Relaxed structures from a DFT study of one H2 molecule in amorphous Si2N2O

They can include metastable forms, forms that only their symmetry keeps from distorting, and reference structures, such as a clean host or a free molecule. Many lattices were held, and may come from another functional. Learned potentials proposed many of the starting structures, and made any amorphous part.

A cell of the film with one added H2 (2 H, 44 N, 22 O and 44 Si atoms), relaxed in r2SCAN+rVV10:
112
Lattice="10.9159 -0.0544 0.1311 -0.0544 10.9652 0.2415 0.1311 0.2415 10.8042" pbc="T T T"
N 1.867 0.171 0.298
N 1.961 6.477 0.437
O 4.135 9.869 0.542
Si 0.446 7.115 0.774
N 9.025 4.027 0.93
Si 3.503 6.015 0.911
O 7.087 1.926 0.988
O 7.653 10.5 0.955
Si 6.306 3.328 1.074
Si 10.098 2.67 1.212
N 0.655 8.797 1.208
N 4.657 2.955 1.29
N 4.427 7.418 1.338
Si 3.126 10.663 1.507
O 7.619 6.354 1.663
Si 8.695 7.566 1.659
Si 7.822 0.754 1.764
N 10.134 6.496 1.866
O 0.39 3.21 2.026
N 9.403 1.357 2.133
O 3.47 5.102 2.189
Si 8.296 4.97 2.28
N 3.834 0.688 2.475
N 6.81 4.131 2.549
Si 4.012 2.371 2.788
Si 3.929 7.975 2.883
Si 0.961 9.077 2.882
N 2.717 9.409 2.908
N 8.351 8.565 3.06
N 7.07 0.139 3.157
N 5.146 9.071 3.415
Si 1.079 3.31 3.509
Si 10.73 6.043 3.49
Si 10.182 0.803 3.576
N 2.753 3.185 3.565
Si 6.847 9.391 3.589
N 10.747 10.146 3.73
N 1.113 5.059 3.797
Si 3.017 5.13 3.76
N 9.153 5.308 3.82
O 3.154 6.909 3.802
N 0.184 7.771 3.773
O 5.279 2.462 3.884
Si 4.058 10.401 3.851
Si 5.958 3.991 4.045
Si 9.744 8.759 4.126
N 0.217 2.034 4.367
N 4.64 4.922 4.643
Si 7.463 0.287 4.852
N 9.086 0.663 4.904
O 7.239 6.822 5.121
N 7.154 4.109 5.295
Si 8.194 5.482 5.258
N 7.044 9.569 5.295
N 4.159 11 5.418
O 9.261 8.269 5.68
N 6.704 1.425 5.868
Si 10.143 1.559 5.908
Si 4.963 1.435 5.998
O 2.716 5.203 6.14
Si 7.343 8.135 6.098
Si 4.252 4.569 6.285
Si 7.535 2.848 6.39
N 4.138 2.866 6.55
N 9.279 2.891 6.58
O 0.664 7.029 6.573
N 9.219 5.733 6.674
Si 10.001 7.317 6.873
Si 3.824 10.334 7.021
N 10.697 0.405 7.078
Si 1.572 5.78 7.12
O 4.663 9.016 7.329
O 2.21 10.311 7.256
O 0.537 4.543 7.412
Si 9.833 4.273 7.476
N 4.556 0.679 7.57
N 7.077 7.873 7.653
Si 1.26 0.338 7.842
O 6.924 3.228 7.832
N 4.996 5.153 7.796
Si 3.74 2.064 8.093
N 9.748 8.439 8.151
N 2.482 6.403 8.412
Si 9.921 10.179 8.437
Si 5.801 8.489 8.454
N 2.075 1.683 8.571
Si 5.872 3.94 8.818
Si 4.122 6.099 8.925
O 9.335 3.985 8.989
O 8.518 10.604 9.122
H 6.315 0.937 9.28
N 4.561 2.907 9.31
N 0.324 10.522 9.374
N 4.71 7.595 9.454
H 6.838 1.331 9.63
Si 1.834 7.368 9.624
O 8.607 6.256 9.69
Si 9.488 7.605 9.653
O 2.316 8.946 9.777
N 0.165 7.301 9.916
N 6.274 9.347 9.937
Si 1.539 1.882 10.247
Si 8.486 4.706 10.171
N 6.805 4.282 10.278
N 4.108 5.26 10.421
Si 7.802 9.878 10.409
Si 1.274 9.93 10.634
O 10.905 2.267 10.654
Si 3.9 3.601 10.716
Si 4.927 8.685 10.799
O 2.389 3.087 10.892
N 8.847 8.579 10.917

A cell of the film with one added H2 (2 H, 44 N, 22 O and 44 Si atoms), relaxed in r2SCAN+rVV10:
112
Lattice="10.9159 -0.0544 0.1311 -0.0544 10.9652 0.2415 0.1311 0.2415 10.8042" pbc="T T T"
O 2.297 2.782 0.14
N 1.868 0.157 0.309
N 1.971 6.514 0.431
O 4.144 9.865 0.562
Si 0.451 7.141 0.77
O 7.082 1.913 0.946
N 9.02 4.015 0.927
Si 3.501 6.015 0.907
O 7.623 10.492 0.955
Si 6.321 3.326 1.075
Si 10.095 2.658 1.21
N 0.649 8.812 1.216
N 4.675 2.966 1.311
N 4.436 7.41 1.341
Si 3.126 10.658 1.516
O 7.622 6.342 1.658
Si 8.691 7.562 1.652
Si 7.809 0.753 1.753
N 10.14 6.495 1.85
O 0.385 3.21 2.022
N 9.39 1.354 2.132
O 3.448 5.103 2.184
Si 8.3 4.961 2.28
N 3.834 0.687 2.48
N 6.822 4.114 2.559
Si 4.014 2.369 2.795
Si 3.932 7.971 2.885
Si 0.96 9.082 2.889
N 2.717 9.405 2.916
N 8.347 8.563 3.053
N 7.065 0.142 3.153
N 5.145 9.069 3.416
Si 1.076 3.309 3.506
Si 10.73 6.044 3.482
Si 10.174 0.801 3.575
N 2.751 3.183 3.566
Si 6.845 9.393 3.583
N 10.743 10.146 3.734
N 1.11 5.058 3.796
Si 3.014 5.126 3.759
N 9.152 5.311 3.816
O 3.158 6.905 3.805
N 0.18 7.77 3.769
O 5.277 2.455 3.897
Si 4.058 10.398 3.855
Si 5.957 3.984 4.052
Si 9.739 8.758 4.121
N 0.212 2.034 4.361
N 4.635 4.913 4.646
Si 7.46 0.288 4.848
N 9.083 0.662 4.905
O 7.233 6.824 5.112
N 7.148 4.113 5.308
Si 8.19 5.486 5.255
N 7.041 9.57 5.29
N 4.157 10.995 5.422
O 9.255 8.272 5.673
N 6.703 1.423 5.866
Si 10.14 1.566 5.904
Si 4.963 1.427 6.004
O 2.715 5.203 6.146
Si 7.33 8.134 6.093
Si 4.247 4.558 6.29
Si 7.531 2.843 6.394
N 4.139 2.857 6.565
N 9.275 2.899 6.569
O 0.656 7.045 6.581
N 9.211 5.745 6.671
Si 9.991 7.331 6.873
Si 3.817 10.331 7.023
N 10.691 0.424 7.087
Si 1.569 5.794 7.118
O 4.636 9 7.33
O 2.201 10.321 7.253
O 0.529 4.554 7.389
Si 9.825 4.281 7.462
N 4.567 0.664 7.575
N 7.06 7.867 7.646
Si 1.256 0.346 7.847
O 6.923 3.188 7.85
N 4.992 5.133 7.805
Si 3.759 2.046 8.112
N 9.725 8.462 8.144
N 2.485 6.426 8.405
Si 5.786 8.488 8.449
Si 9.906 10.203 8.442
N 2.088 1.678 8.588
Si 5.879 3.925 8.827
Si 4.118 6.088 8.928
O 9.322 3.98 8.975
O 8.501 10.636 9.131
N 4.593 2.872 9.337
N 0.318 10.526 9.376
N 4.718 7.58 9.463
Si 1.852 7.408 9.616
Si 9.496 7.626 9.65
O 8.651 6.255 9.687
H 0.522 4.617 9.807
O 2.342 8.98 9.779
N 0.182 7.382 9.909
N 6.254 9.37 9.92
Si 8.491 4.709 10.167
Si 1.55 1.861 10.265
N 6.807 4.302 10.281
H 0.987 4.824 10.346
N 4.083 5.242 10.42
Si 7.784 9.881 10.404
Si 1.269 9.934 10.635
O 10.911 2.23 10.668
Si 3.917 3.581 10.733
Si 4.926 8.686 10.801
N 8.828 8.582 10.912

A cell of the film with one added H2 (2 H, 44 N, 22 O and 44 Si atoms), relaxed in r2SCAN+rVV10:
112
Lattice="10.9159 -0.0544 0.1311 -0.0544 10.9652 0.2415 0.1311 0.2415 10.8042" pbc="T T T"
O 2.266 2.842 0.094
N 1.861 0.171 0.303
N 1.963 6.477 0.432
O 4.12 9.86 0.549
Si 0.447 7.111 0.77
O 7.081 1.907 0.946
N 9.027 4.024 0.928
Si 3.503 6.009 0.905
O 7.659 10.491 0.964
Si 6.313 3.316 1.069
Si 10.096 2.667 1.21
N 0.653 8.793 1.205
N 4.665 2.95 1.298
N 4.428 7.41 1.338
Si 3.118 10.661 1.513
O 7.618 6.343 1.667
Si 8.692 7.559 1.659
Si 7.816 0.756 1.758
N 10.134 6.491 1.862
O 0.39 3.203 2.023
N 9.394 1.361 2.133
O 3.464 5.082 2.173
Si 8.299 4.96 2.281
N 3.828 0.685 2.48
N 6.821 4.106 2.553
Si 4.011 2.365 2.791
Si 3.917 7.976 2.873
Si 0.953 9.073 2.881
N 2.708 9.407 2.913
N 8.344 8.56 3.058
N 7.066 0.141 3.152
N 5.138 9.072 3.402
Si 1.075 3.303 3.507
Si 10.729 6.038 3.488
Si 10.175 0.8 3.574
N 2.749 3.178 3.563
Si 6.839 9.392 3.581
Si 3.009 5.116 3.742
N 10.738 10.143 3.724
N 1.109 5.05 3.794
N 9.154 5.297 3.82
O 3.126 6.895 3.76
N 0.176 7.767 3.773
O 5.275 2.45 3.894
Si 4.053 10.398 3.857
Si 5.96 3.979 4.047
Si 9.737 8.757 4.125
N 0.214 2.028 4.364
N 4.634 4.909 4.63
Si 7.458 0.285 4.848
N 9.082 0.659 4.904
O 7.256 6.82 5.123
N 7.148 4.11 5.309
Si 8.2 5.477 5.261
N 7.034 9.566 5.287
N 4.158 10.996 5.424
H 4.792 7.047 5.487
O 9.261 8.279 5.683
N 6.704 1.425 5.863
Si 10.139 1.561 5.906
Si 4.963 1.442 5.995
H 4.614 7.571 5.985
O 2.719 5.208 6.138
Si 7.335 8.136 6.097
Si 4.251 4.567 6.283
Si 7.536 2.842 6.396
N 4.134 2.871 6.551
N 9.282 2.898 6.576
O 0.666 7.04 6.582
N 9.225 5.738 6.675
Si 10.002 7.328 6.875
Si 3.819 10.36 7.038
N 10.689 0.415 7.085
Si 1.579 5.789 7.121
O 2.205 10.328 7.259
O 0.544 4.551 7.415
O 4.656 9.064 7.403
Si 9.84 4.278 7.475
N 4.567 0.697 7.572
N 7.076 7.895 7.657
Si 1.252 0.35 7.848
N 5.005 5.137 7.798
O 6.927 3.184 7.851
Si 3.748 2.069 8.1
N 9.744 8.451 8.155
N 2.499 6.414 8.408
Si 9.91 10.193 8.444
Si 5.812 8.51 8.476
N 2.079 1.689 8.577
Si 5.88 3.925 8.824
Si 4.138 6.097 8.925
O 9.336 3.988 8.986
O 8.505 10.626 9.134
N 4.583 2.885 9.329
N 0.318 10.529 9.379
N 4.737 7.586 9.466
Si 1.839 7.372 9.621
O 8.609 6.258 9.687
Si 9.491 7.607 9.651
O 2.314 8.951 9.773
N 0.167 7.299 9.909
N 6.268 9.374 9.953
Si 8.489 4.708 10.169
Si 1.542 1.883 10.252
N 6.808 4.289 10.28
N 4.109 5.252 10.417
Si 7.804 9.877 10.418
Si 1.272 9.931 10.634
O 10.907 2.269 10.653
Si 3.908 3.595 10.723
Si 4.928 8.685 10.807
N 8.846 8.575 10.917

A cell of the film with one added H2 (2 H, 44 N, 22 O and 44 Si atoms), relaxed in r2SCAN+rVV10:
112
Lattice="10.9159 -0.0544 0.1311 -0.0544 10.9652 0.2415 0.1311 0.2415 10.8042" pbc="T T T"
N 1.854 0.151 0.292
N 1.939 6.432 0.419
O 4.14 9.878 0.547
Si 0.437 7.092 0.759
N 9.03 4.014 0.918
Si 3.483 5.993 0.9
O 7.705 10.541 0.861
O 7.072 1.911 0.965
Si 6.306 3.318 1.069
Si 10.102 2.658 1.196
N 0.644 8.774 1.193
N 4.657 2.946 1.292
N 4.362 7.426 1.312
H 6.561 8.83 1.477
Si 3.113 10.655 1.508
Si 8.699 7.565 1.645
H 6.375 8.106 1.566
Si 7.826 0.742 1.727
O 7.627 6.34 1.65
N 10.127 6.48 1.855
O 0.397 3.193 2.009
N 9.401 1.35 2.116
O 3.477 5.091 2.185
Si 8.306 4.957 2.271
N 3.823 0.673 2.479
N 6.816 4.12 2.543
Si 4.012 2.356 2.786
Si 3.893 7.967 2.88
Si 0.95 9.062 2.866
N 2.697 9.399 2.898
N 7.073 0.096 3.111
N 8.367 8.544 3.066
Si 1.078 3.295 3.496
Si 10.73 6.03 3.482
N 5.107 9.039 3.468
Si 10.18 0.789 3.556
N 2.753 3.173 3.561
Si 6.832 9.35 3.577
N 10.746 10.133 3.716
N 1.109 5.041 3.787
Si 3.015 5.111 3.754
N 9.153 5.291 3.813
O 3.134 6.889 3.796
N 0.187 7.756 3.765
O 5.283 2.448 3.874
Si 4.036 10.382 3.859
Si 5.96 3.976 4.039
Si 9.75 8.745 4.124
N 0.215 2.018 4.348
N 4.64 4.904 4.639
Si 7.461 0.266 4.817
N 9.083 0.648 4.881
O 7.242 6.805 5.113
N 7.152 4.091 5.299
Si 8.194 5.463 5.252
N 7.046 9.552 5.279
N 4.144 10.995 5.416
O 9.265 8.251 5.674
N 6.705 1.401 5.839
Si 10.143 1.542 5.888
Si 4.969 1.41 5.997
O 2.718 5.171 6.136
Si 7.35 8.122 6.086
Si 4.256 4.541 6.281
Si 7.535 2.818 6.381
N 4.149 2.84 6.554
N 9.281 2.871 6.568
O 0.669 7.006 6.564
N 9.222 5.714 6.665
Si 10.007 7.296 6.862
Si 3.824 10.314 7.012
N 10.706 0.389 7.056
Si 1.576 5.757 7.113
O 4.651 8.983 7.294
O 2.212 10.288 7.255
O 0.538 4.523 7.408
Si 9.834 4.252 7.465
N 4.573 0.646 7.569
N 7.082 7.865 7.642
Si 1.263 0.322 7.83
O 6.924 3.159 7.838
N 5.004 5.118 7.795
Si 3.761 2.029 8.098
N 9.752 8.424 8.133
N 2.49 6.386 8.401
Si 5.796 8.486 8.423
Si 9.922 10.166 8.407
N 2.088 1.658 8.566
Si 5.884 3.903 8.815
Si 4.132 6.077 8.916
O 9.328 3.966 8.977
O 8.5 10.602 9.053
N 4.588 2.862 9.323
N 4.725 7.577 9.435
N 0.319 10.503 9.357
Si 1.829 7.344 9.613
Si 9.483 7.594 9.634
O 8.609 6.24 9.674
O 2.321 8.922 9.782
N 0.159 7.291 9.899
N 6.239 9.388 9.884
Si 1.542 1.863 10.237
Si 8.487 4.693 10.16
N 6.807 4.275 10.272
Si 7.792 9.878 10.344
N 4.107 5.241 10.414
O 10.91 2.257 10.637
Si 1.266 9.911 10.622
Si 3.908 3.58 10.712
Si 4.897 8.695 10.762
O 2.398 3.064 10.881
N 8.83 8.573 10.886

A cell of the film with one added H2 (2 H, 44 N, 22 O and 44 Si atoms), relaxed in r2SCAN+rVV10:
112
Lattice="10.9159 -0.0544 0.1311 -0.0544 10.9652 0.2415 0.1311 0.2415 10.8042" pbc="T T T"
O 2.275 2.881 0.099
N 1.842 0.206 0.332
N 1.967 6.503 0.451
O 4.111 9.919 0.554
Si 0.457 7.144 0.799
Si 3.509 6.046 0.921
O 7.087 1.905 0.967
N 9.041 4.027 0.959
O 7.625 10.481 0.977
Si 6.329 3.318 1.087
Si 10.108 2.67 1.234
N 0.647 8.825 1.24
N 4.674 2.982 1.311
N 4.41 7.467 1.333
Si 3.107 10.699 1.529
Si 8.703 7.576 1.698
Si 7.821 0.749 1.77
O 7.643 6.356 1.786
N 10.149 6.512 1.889
O 0.4 3.207 2.049
N 9.406 1.352 2.14
O 3.493 5.131 2.199
Si 8.32 4.952 2.327
N 3.834 0.717 2.486
N 6.835 4.105 2.574
Si 4.019 2.394 2.804
Si 3.928 8.007 2.889
Si 0.963 9.097 2.914
N 2.716 9.438 2.929
N 8.363 8.592 3.086
N 7.07 0.155 3.173
N 5.147 9.096 3.428
Si 1.087 3.325 3.53
Si 10.742 6.059 3.515
Si 10.185 0.816 3.595
N 2.761 3.21 3.576
Si 6.85 9.408 3.608
N 1.127 5.076 3.811
Si 3.027 5.151 3.766
O 3.16 6.933 3.806
N 0.188 7.788 3.803
N 10.754 10.162 3.767
O 5.276 2.476 3.914
N 9.179 5.298 3.861
Si 4.06 10.428 3.86
Si 5.962 4.003 4.066
Si 9.749 8.777 4.16
N 0.221 2.048 4.386
N 4.644 4.942 4.658
Si 7.462 0.302 4.868
N 9.086 0.679 4.919
O 7.251 6.836 5.143
N 7.15 4.128 5.323
Si 8.202 5.493 5.287
N 7.044 9.583 5.315
N 4.14 11.042 5.419
O 9.261 8.284 5.709
N 6.702 1.44 5.878
Si 10.14 1.576 5.924
Si 4.96 1.462 6.005
Si 7.328 8.147 6.124
O 2.722 5.231 6.162
Si 4.257 4.593 6.305
Si 7.533 2.858 6.406
N 4.144 2.892 6.575
N 9.276 2.91 6.584
O 0.654 7.046 6.604
N 9.212 5.747 6.711
Si 9.992 7.334 6.905
Si 3.801 10.371 7.013
N 10.68 0.43 7.107
Si 1.566 5.793 7.138
O 4.643 9.044 7.272
O 2.191 10.341 7.269
O 0.538 4.548 7.414
Si 9.835 4.278 7.493
N 4.556 0.694 7.576
N 7.032 7.887 7.677
N 5.001 5.171 7.822
Si 1.246 0.363 7.869
O 6.924 3.211 7.857
Si 3.754 2.077 8.117
N 9.725 8.462 8.178
N 2.463 6.409 8.437
Si 5.744 8.543 8.437
Si 9.898 10.208 8.466
N 2.083 1.699 8.596
Si 5.886 3.948 8.84
Si 4.113 6.132 8.934
O 9.351 3.943 9.004
O 8.49 10.631 9.155
N 4.586 2.907 9.342
N 4.608 7.679 9.424
N 0.302 10.552 9.401
Si 1.845 7.41 9.642
O 8.699 6.219 9.682
Si 9.497 7.617 9.679
O 2.303 8.996 9.806
N 0.177 7.365 9.943
N 6.221 9.409 9.917
Si 8.52 4.681 10.186
Si 1.549 1.916 10.267
N 6.838 4.268 10.292
H 6.658 6.881 10.305
N 4.136 5.294 10.434
Si 7.763 9.874 10.42
O 10.915 2.296 10.668
Si 3.921 3.63 10.735
Si 1.251 9.965 10.665
Si 4.878 8.741 10.784
N 8.796 8.559 10.935
H 6.484 6.707 10.997

A cell of the film with one added H2 (2 H, 44 N, 22 O and 44 Si atoms), relaxed in r2SCAN+rVV10:
112
Lattice="11.3373 0.2535 -0.1666 0.2492 10.9846 -0.1479 -0.1631 -0.1485 10.6137" pbc="T T T"
Si 9.515 6.402 0.104
N 3.449 2.302 0.204
N 6.625 4.729 0.214
O 6.668 9.057 0.216
N 3.688 10.603 0.244
Si 7.11 1.427 0.343
Si 10.746 4.354 0.343
N 10.917 9.668 0.269
Si 0.145 1.748 0.705
N 8.386 0.283 0.852
N 11.032 5.907 0.921
N 4.194 8.076 0.943
N 1 0.543 1.448
O 8.642 6.82 1.377
Si 2.996 5.062 1.47
Si 5.711 8.757 1.493
N 10.738 3.14 1.564
Si 6.16 4.052 1.634
Si 0.586 9.953 1.643
Si 2.825 10.967 1.625
N 6.388 2.243 1.661
Si 3.504 2.724 1.894
N 4.445 4.197 2.029
N 2.035 3.652 2.063
N 2.208 6.437 2.205
N 2.133 9.4 2.17
Si 3.077 7.93 2.289
Si 8.92 10.804 2.344
O 6.415 7.581 2.353
Si 0.488 6.143 2.526
Si 8.005 7.557 2.628
N 3.475 1.181 2.654
N 5.647 9.964 2.732
N 8.765 9.127 2.849
Si 0.577 3.342 2.928
O 11.251 7.839 2.882
N 10.781 10.623 2.869
Si 6.921 2.281 3.295
N 7.083 4.028 3.268
N 8.205 1.089 3.536
Si 10.328 8.985 3.547
Si 4.686 0.436 3.588
N 0.123 4.836 3.671
O 4.025 7.905 3.653
O 0.623 1.972 3.814
N 8.173 6.683 4.062
Si 5.092 9.044 4.187
Si -0.05 0.578 4.309
N 5.648 1.636 4.314
Si 7.696 5.04 4.525
N 4.154 10.427 4.589
O 1.404 10.677 4.745
H 3.574 4.487 4.978
Si 10.763 5.043 5.105
O 10.45 8.985 5.133
Si 8.487 1.166 5.268
H 2.899 4.378 5.282
N 10.203 1.317 5.369
N 9.131 4.547 5.438
N 6.339 8.621 5.375
Si 7.426 7.271 5.512
Si 2.813 10.842 5.504
O 11.046 6.504 5.726
N 7.598 2.588 5.808
N 6.661 5.733 5.844
Si 6.169 1.629 5.979
O 0.295 3.562 5.979
N 7.327 0.218 6.128
O 2.726 1.424 6.116
Si 10.951 2.477 6.414
Si 10.388 7.861 6.356
Si 6.785 9.843 6.598
N 8.682 7.683 6.675
Si 8.446 3.673 6.845
O 2.835 9.779 6.751
O 5.359 10.58 6.887
O 5.058 2.284 6.969
Si 3.489 2.03 7.443
Si 6.288 5.464 7.531
N 9.788 2.938 7.608
O 0.528 1.451 7.724
N 11.32 8.28 7.692
Si 4.037 10.185 7.756
O 4.725 5.301 7.983
O 2.251 6.196 8.044
N 7.364 4.24 8.053
N 7.242 9.334 8.186
N 2.821 3.392 8.253
O 6.746 6.796 8.345
Si 8.022 7.795 8.285
N 3.404 0.735 8.561
Si 3.268 5.048 8.622
Si 10.827 2.212 8.732
Si 1.32 7.359 8.684
O 9.66 9.897 8.793
N 4.66 9.137 8.931
O 2.263 8.542 9.298
Si 10.56 8.498 9.356
N 9.167 7.452 9.51
Si 6.191 9.738 9.454
Si 7.585 3.95 9.789
O 7.694 2.298 9.932
Si 2.298 3.215 9.896
N 10.303 1.201 9.962
O 0.431 7.118 10.02
N 5.725 0.411 10.106
Si 4.007 0.767 10.146
N 0.506 2.898 10.096
N 9.172 4.617 10.131
Si 3.541 8.884 10.191
Si 9.734 10.731 10.164
N 2.765 4.833 10.325

A cell of the film with one added H2 (2 H, 44 N, 22 O and 44 Si atoms), relaxed in r2SCAN+rVV10:
112
Lattice="11.3373 0.2535 -0.1666 0.2492 10.9846 -0.1479 -0.1631 -0.1485 10.6137" pbc="T T T"
Si 9.519 6.406 0.105
N 3.448 2.308 0.207
N 6.625 4.733 0.217
O 6.669 9.063 0.213
N 3.687 10.61 0.243
Si 7.111 1.432 0.347
Si 10.747 4.358 0.343
N 10.915 9.673 0.271
Si 0.145 1.751 0.708
N 8.386 0.287 0.855
N 11.038 5.909 0.919
N 4.195 8.082 0.934
O 8.651 6.823 1.382
N 0.999 0.547 1.451
Si 2.997 5.066 1.475
Si 5.712 8.761 1.49
N 10.738 3.145 1.565
Si 6.16 4.056 1.637
Si 0.586 9.955 1.645
Si 2.825 10.971 1.625
N 6.387 2.246 1.664
Si 3.505 2.729 1.897
N 4.445 4.201 2.033
N 2.036 3.657 2.071
N 2.21 6.442 2.208
N 2.135 9.403 2.171
O 6.42 7.584 2.345
Si 3.082 7.934 2.284
Si 8.919 10.808 2.346
Si 0.489 6.148 2.526
Si 8.007 7.561 2.629
N 3.475 1.184 2.654
N 5.655 9.97 2.729
Si 0.574 3.347 2.931
O 11.245 7.843 2.874
N 8.764 9.131 2.853
N 10.782 10.625 2.872
Si 6.921 2.285 3.298
N 7.081 4.032 3.27
N 8.206 1.094 3.538
Si 10.328 8.987 3.547
Si 4.689 0.438 3.584
O 4.051 7.906 3.63
N 0.123 4.842 3.675
O 0.618 1.976 3.814
N 8.169 6.686 4.064
Si 5.098 9.05 4.182
Si -0.051 0.581 4.31
N 5.648 1.637 4.316
Si 7.691 5.043 4.527
N 4.153 10.429 4.584
O 1.408 10.687 4.747
Si 10.755 5.038 5.107
O 10.452 8.98 5.134
Si 8.487 1.168 5.269
H 2.104 7.179 5.311
N 10.203 1.316 5.372
N 9.124 4.542 5.435
H 1.891 7.882 5.426
N 6.338 8.626 5.375
Si 7.423 7.275 5.514
Si 2.818 10.858 5.501
O 11.02 6.491 5.746
N 7.595 2.587 5.812
N 6.659 5.738 5.848
Si 6.168 1.628 5.982
O 0.291 3.56 5.976
N 7.33 0.218 6.128
O 2.734 1.44 6.112
Si 10.949 2.476 6.416
Si 10.381 7.86 6.36
Si 6.786 9.846 6.597
N 8.675 7.692 6.678
Si 8.443 3.673 6.846
O 2.833 9.805 6.756
O 5.361 10.591 6.883
O 5.06 2.294 6.97
Si 3.492 2.041 7.445
Si 6.288 5.469 7.534
N 9.786 2.938 7.609
O 0.529 1.453 7.726
N 11.317 8.284 7.693
Si 4.041 10.2 7.757
O 4.724 5.307 7.983
N 7.363 4.244 8.055
O 2.25 6.201 8.052
N 7.24 9.34 8.187
N 2.822 3.401 8.255
Si 8.018 7.801 8.289
O 6.744 6.8 8.35
N 3.409 0.747 8.564
Si 3.268 5.055 8.63
Si 10.828 2.215 8.734
Si 1.318 7.367 8.685
O 9.658 9.903 8.796
N 4.66 9.148 8.928
O 2.262 8.552 9.294
Si 10.559 8.504 9.358
N 9.166 7.457 9.512
Si 6.191 9.746 9.455
Si 7.586 3.954 9.791
O 7.695 2.303 9.936
Si 2.298 3.22 9.898
N 10.304 1.205 9.964
O 0.432 7.127 10.023
N 5.726 0.418 10.109
Si 4.008 0.775 10.149
N 0.507 2.902 10.098
N 9.174 4.622 10.132
Si 3.541 8.893 10.187
Si 9.734 10.736 10.167
N 2.764 4.838 10.33

A cell of the film with one added H2 (2 H, 44 N, 22 O and 44 Si atoms), relaxed in r2SCAN+rVV10:
112
Lattice="11.3373 0.2535 -0.1666 0.2492 10.9846 -0.1479 -0.1631 -0.1485 10.6137" pbc="T T T"
Si 9.514 6.402 0.112
N 3.45 2.308 0.206
N 6.619 4.731 0.215
O 6.67 9.061 0.219
Si 7.109 1.431 0.348
Si 10.746 4.352 0.346
N 10.908 9.671 0.28
N 3.699 10.612 0.254
Si 0.145 1.747 0.706
N 8.383 0.285 0.855
N 11.038 5.909 0.914
N 4.192 8.081 0.942
N 1.001 0.544 1.448
O 8.644 6.825 1.384
Si 2.996 5.065 1.478
Si 5.711 8.76 1.495
N 10.737 3.139 1.565
Si 6.159 4.056 1.638
Si 0.586 9.956 1.646
Si 2.826 10.971 1.629
N 6.386 2.246 1.665
Si 3.505 2.728 1.897
N 4.444 4.201 2.035
N 2.035 3.655 2.068
N 2.208 6.44 2.211
N 2.134 9.403 2.172
Si 3.077 7.934 2.292
Si 8.919 10.807 2.347
O 6.415 7.584 2.354
Si 0.487 6.146 2.525
Si 8.005 7.562 2.634
N 3.473 1.185 2.659
N 5.648 9.967 2.735
Si 0.575 3.341 2.928
O 11.247 7.84 2.882
N 8.764 9.131 2.855
N 10.782 10.626 2.871
Si 6.921 2.286 3.299
N 7.084 4.033 3.27
N 8.203 1.092 3.538
Si 10.329 8.989 3.55
Si 4.687 0.439 3.589
N 0.119 4.836 3.666
O 4.026 7.911 3.655
O 0.622 1.973 3.814
N 8.172 6.686 4.066
Si 5.094 9.048 4.19
Si -0.049 0.578 4.31
N 5.647 1.639 4.316
Si 7.694 5.043 4.531
N 4.156 10.432 4.592
O 1.407 10.683 4.748
Si 10.76 5.047 5.1
O 10.453 8.998 5.137
Si 8.486 1.168 5.269
N 10.202 1.316 5.367
N 9.13 4.551 5.444
N 6.342 8.626 5.379
Si 7.429 7.275 5.517
Si 2.816 10.85 5.506
O 11.047 6.521 5.692
N 7.594 2.592 5.802
N 6.663 5.739 5.851
Si 6.167 1.632 5.981
O 0.286 3.563 5.978
N 7.327 0.224 6.133
O 2.729 1.433 6.118
Si 10.946 2.474 6.413
Si 10.394 7.866 6.353
Si 6.786 9.847 6.602
N 8.689 7.685 6.678
Si 8.444 3.668 6.846
O 2.836 9.788 6.753
O 5.36 10.585 6.892
O 5.057 2.291 6.971
Si 3.488 2.038 7.448
Si 6.296 5.468 7.537
N 9.772 2.907 7.606
O 0.532 1.456 7.723
N 11.325 8.275 7.695
Si 4.038 10.191 7.761
O 4.738 5.298 7.993
N 7.37 4.242 8.057
H 0.132 4.938 8.121
O 2.294 6.237 8.064
N 7.247 9.336 8.19
N 2.821 3.405 8.255
H 10.863 5.384 8.342
Si 8.031 7.799 8.288
O 6.757 6.798 8.353
N 3.405 0.742 8.566
Si 3.28 5.059 8.637
Si 10.824 2.204 8.732
Si 1.336 7.386 8.692
O 9.664 9.895 8.797
N 4.664 9.143 8.935
O 2.262 8.591 9.292
Si 10.57 8.502 9.365
N 9.181 7.447 9.511
Si 6.194 9.742 9.457
Si 7.582 3.95 9.794
O 7.694 2.3 9.938
Si 2.295 3.22 9.898
N 10.303 1.197 9.965
O 0.459 7.155 10.039
N 5.728 0.416 10.107
Si 4.011 0.774 10.15
N 0.505 2.893 10.1
N 9.166 4.617 10.145
Si 3.544 8.898 10.195
Si 9.731 10.73 10.169
N 2.763 4.837 10.332
